Computed properties of CsKCa2P2 (Pmmm)

The formula and the starting structure were drawn at random, so another structure may well be more stable.

PBEsol: plane-wave DFT (VASP), gave the structure
PET-MAD-S 1.6: machine-learned potential, relaxed for itself

Computing times, on virtual CPUs of a shared server
Method | k-points | One run
PBEsol (VASP) | 9×6×5 | 3.6 min on 1 CPU
SCAN (VASP) | 9×6×5 | 7.5 min on 2 CPUs
PET-MAD-S 1.6 | n/a | under 1 s on 1 CPU
One run is the wall time to compute the 6-atom cell from scratch, at fixed geometry with those k-points, plus any analysis of its bands, orbitals and charges, which differs between methods.

A machine-learned potential finds that this structure, once disturbed, distorts and gains at least 235 meV per atom. The density of states is a broadened average over interpolated bands, and can be 20% or more from the value at the Fermi level itself. The formation energy's elemental references include orthorhombic P.

The crystal is orthorhombic (Pmmm). Its primitive cell in POSCAR format:
CsKCa2P2
1.0
3.9781 0 0
0 6.3867 0
0 0 8.2205
P K Ca Cs
2 1 2 1
Direct
0 0 0
0 0 0.5
0 0.5 0
0.5 0 0.2466
0.5 0 0.7534
0.5 0.5 0.5

Property | Method and value
Formation energy (eV/atom) | PBEsol gives −0.561, PET-MAD-S 1.6 gives −0.692
Volume per atom (Å³) | PBEsol gives 34.81, PET-MAD-S 1.6 gives 35.91
Bulk modulus (GPa) | PET-MAD-S 1.6 gives 27
Density of states at E_F (states/eV per atom) | PBEsol gives 0.31
Highest phonon at Γ (cm⁻¹) | PET-MAD-S 1.6 gives 283

It has no band gap in PBEsol, and the states at the Fermi level are mainly P p.

At 0 K, local-orbital LDA in the program CP2K finds a vibration that is very soft or unstable.